Relaxed crystal structures

Ti2CrRh (Fm-3m), relaxed in r2SCAN:
{"group": "Fm-3m", "cell": {"a": 6.131}, "sites": [["Ti", "8c", 0.25, 0.25, 0.25], ["Cr", "4a", 0, 0, 0], ["Rh", "4b", 0.5, 0.5, 0.5]]}

Ti2Fe3Pt3 (Pmmm), relaxed in r2SCAN:
{"group": "Pmmm", "cell": {"a": 3.809, "b": 3.818, "c": 7.678}, "sites": [["Ti", "2q", 0, 0, 0.2441], ["Fe", "1b", 0.5, 0, 0], ["Fe", "1e", 0, 0.5, 0], ["Fe", "1g", 0, 0.5, 0.5], ["Pt", "1d", 0.5, 0, 0.5], ["Pt", "2t", 0.5, 0.5, 0.2433]]}

Ti2Cr3Pt3 (Pmmm), relaxed in r2SCAN:
{"group": "Pmmm", "cell": {"a": 3.79, "b": 3.882, "c": 8.056}, "sites": [["Ti", "2q", 0, 0, 0.2575], ["Cr", "1b", 0.5, 0, 0], ["Cr", "1e", 0, 0.5, 0], ["Cr", "1g", 0, 0.5, 0.5], ["Pt", "1d", 0.5, 0, 0.5], ["Pt", "2t", 0.5, 0.5, 0.2479]]}
